Relaxed crystal structures

CoO(CO2)F (P4/nmm), relaxed in r2SCAN+U+rVV10:
{"group": "P4/nmm", "origin": 2, "cell": {"a": 3.728, "c": 10.338}, "sites": [["Co", "2c", 0.25, 0.25, 0.0699], ["C", "2c", 0.25, 0.25, 0.6747], ["O", "2a", 0.75, 0.25, 0], ["O", "2c", 0.25, 0.25, 0.5631], ["O", "2c", 0.25, 0.25, 0.7873], ["F", "2c", 0.25, 0.25, 0.2392]]}

CoO(CO2)F (P2/c), relaxed in r2SCAN+U+rVV10:
{"group": "P2/n", "cell": {"a": 5.675, "b": 4.503, "c": 4.748, "beta": 90.72}, "sites": [["Co", "2a", 0, 0, 0], ["O", "2e", 0.25, 0.2328, 0.25], ["C", "2e", 0.25, 0.5186, 0.25], ["O", "4g", 0.055, 0.6581, 0.2238], ["F", "2f", 0.75, 0.1129, 0.25]]}

CoO(CO2)F (Pnma), relaxed in r2SCAN+U+rVV10:
{"group": "Pnma", "cell": {"a": 8.341, "b": 5.645, "c": 5.151}, "sites": [["Co", "4a", 0, 0, 0], ["O", "8d", 0.1918, 0.0491, 0.1803], ["C", "4c", 0.2526, 0.25, 0.2195], ["O", "4c", 0.4019, 0.25, 0.3098], ["F", "4c", 0.0436, 0.25, 0.7769]]}

CoO(CO2)F (P-1), relaxed in r2SCAN+U+rVV10:
{"group": "P-1", "cell": {"a": 5.619, "b": 4.65, "c": 31.772, "alpha": 95.39, "beta": 84.88, "gamma": 90.07}, "sites": [["Co", "2i", 0.7985, 0.7851, 0.0562], ["Co", "2i", 0.2985, 0.2871, 0.0562], ["Co", "2i", 0.3991, 0.3618, 0.1681], ["Co", "2i", 0.8992, 0.854, 0.1682], ["Co", "2i", 0.0405, 0.4195, 0.2526], ["Co", "2i", 0.5402, 0.9052, 0.2526], ["C", "2i", 0.75, 0.2497, 0], ["O", "2i", 0.75, 0.9734, 0], ["O", "2i", 0.6393, 0.4076, 0.031], ["O", "2i", 0.8607, 0.3679, 0.969], ["C", "2i", 0.8484, 0.3183, 0.1127], ["C", "2i", 0.3484, 0.8264, 0.1127], ["O", "2i", 0.8465, 0.5944, 0.1122], ["O", "2i", 0.3465, 0.5496, 0.1122], ["O", "2i", 0.9597, 0.1605, 0.0818], ["O", "2i", 0.4598, 0.9446, 0.0818], ["O", "2i", 0.7398, 0.2004, 0.144], ["O", "2i", 0.2398, 0.9843, 0.144], ["F", "2i", 0.5796, 0.6995, 0.1933], ["F", "2i", 0.0798, 0.5488, 0.1933], ["F", "2i", 0.3483, 0.2011, 0.2275], ["F", "2i", 0.8486, 0.091, 0.2275], ["F", "2i", 0.2563, 0.7094, 0.2777], ["F", "2i", 0.7565, 0.6466, 0.2774], ["O", "2i", -0.0114, 0.2093, 0.3156], ["O", "2i", 0.4882, 0.1963, 0.3149], ["C", "2i", -0.0057, 1.0119, 0.3356], ["C", "2i", 0.4948, 0.4209, 0.3346], ["O", "2i", -0.0048, 0.8287, 0.3577], ["O", "2i", 0.4974, 0.6328, 0.3565], ["O", "2i", 0.0969, 0.3772, 0.4135], ["C", "2i", 0.0243, 0.5741, 0.4362], ["O", "2i", -0.0486, 0.7691, 0.4592], ["O", "2i", 0.4766, 0.9961, 0.4345], ["O", "2i", 0.5932, 0.1589, 0.4138], ["O", "2i", 0.5668, 0.4202, 0.5072]]}

CoO(CO2)F (P-1), relaxed in r2SCAN+U+rVV10:
{"group": "P-1", "cell": {"a": 10.265, "b": 5.666, "c": 4.972, "alpha": 89.94, "beta": 91.9, "gamma": 98.34}, "sites": [["Co", "2i", -0.0015, 0.1247, 0.2651], ["Co", "2i", -0.0016, 0.6246, 0.2645], ["O", "2i", 0.0917, 0.1493, 0.5873], ["O", "2i", 0.0914, 0.6489, 0.587], ["F", "2i", 0.096, 0.4003, 0.0878], ["F", "2i", 0.0962, 0.9004, 0.087], ["C", "2i", 0.3644, 0.1197, -0.0127], ["O", "2i", 0.3433, 0.2155, 0.1836], ["O", "2i", 0.3844, 0.0225, 0.7908], ["C", "2i", 0.3582, 0.618, 0.4821], ["O", "2i", 0.3387, 0.7123, 0.2809], ["O", "2i", 0.3777, 0.5225, 0.6828]]}

CoOF (Pmmn), relaxed in r2SCAN+U+rVV10:
{"group": "Pmmn", "origin": 2, "cell": {"a": 3.746, "b": 2.816, "c": 5.52}, "sites": [["Co", "2b", 0.25, 0.75, 0.1449], ["O", "2a", 0.25, 0.25, 0.9173], ["F", "2a", 0.25, 0.25, 0.3659]]}

CoO(CO2)F (C2/c), relaxed in r2SCAN+U+rVV10:
{"group": "C2/c", "cell": {"a": 5.361, "b": 8.737, "c": 5.354, "beta": 95.87}, "sites": [["Co", "4d", 0.25, 0.25, 0.5], ["F", "4e", 0, 0.1786, 0.25], ["C", "4e", 0, 0.5171, 0.25], ["O", "4e", 0, 0.6688, 0.25], ["O", "8f", 0.1974, 0.4493, 0.3414]]}

CoO(CO2)F (P2/m), relaxed in r2SCAN+U+rVV10:
{"group": "P2/m", "cell": {"a": 8.254, "b": 3.184, "c": 6.464, "beta": 109.67}, "sites": [["Co", "1a", 0, 0, 0], ["Co", "1f", 0, 0.5, 0.5], ["F", "2m", 0.9504, 0, 0.6734], ["O", "2n", 0.172, 0.5, 0.0253], ["O", "2n", 0.2461, 0.5, 0.7183], ["C", "2n", 0.2773, 0.5, 0.9175], ["O", "2n", 0.4408, 0.5, 0.0624]]}
